Relaxed structures: Fm-3m Rh(100) on Fm-3m Ir(100)

1 cell of Rh(100) on 1 of Ir(100), with [01-1] along [011]; the film is strained by +1.0% and +1.0% in the plane and −0.8% along its normal. The learned potential PET-MAD placed the film on the substrate, for up to three pairs of terminations. DFT then relaxed up to 6 Å on each side of the interface, with the rest of the substrate held and the rest of the film rigid, and the same atoms of each slab alone.

The interface (Ir7Rh7), relaxed in r2SCAN+rVV10:
14
Lattice="2.71 0 0 0 2.71 0 0 0 38.4" pbc="T T F"
Ir 0.005 2.704 6.957
Ir 1.358 1.351 8.782
Ir 0.001 2.709 10.71
Ir 1.355 1.355 12.641
Ir 0 0 14.566
Ir 1.356 1.356 16.487
Ir 0.001 0.001 18.395
Rh 1.356 1.357 20.302
Rh 0.002 0.002 22.197
Rh 1.356 1.357 24.071
Rh 0.001 0.002 25.957
Rh 1.357 1.357 27.836
Rh 0.003 0.001 29.715
Rh 1.361 1.354 31.497

The slab of Fm-3m Ir(100) alone (Ir7), relaxed in r2SCAN+rVV10:
7
Lattice="2.71 0 0 0 2.71 0 0 0 25.6" pbc="T T F"
Ir 0.005 2.704 7.119
Ir 1.358 1.351 8.943
Ir 0.001 2.709 10.871
Ir 1.355 1.355 12.802
Ir 0 2.709 14.741
Ir 1.355 1.355 16.666
Ir 0 0 18.509

The strained slab of Fm-3m Rh(100) alone (Rh7), relaxed in r2SCAN+rVV10:
7
Lattice="2.71 0 0 0 2.71 0 0 0 25.6" pbc="T T F"
Rh 1.359 1.359 7.211
Rh 0.003 0.004 9.023
Rh 1.358 1.359 10.896
Rh 0.002 0.005 12.799
Rh 1.358 1.36 14.678
Rh 0.004 0.003 16.557
Rh 1.362 1.357 18.339
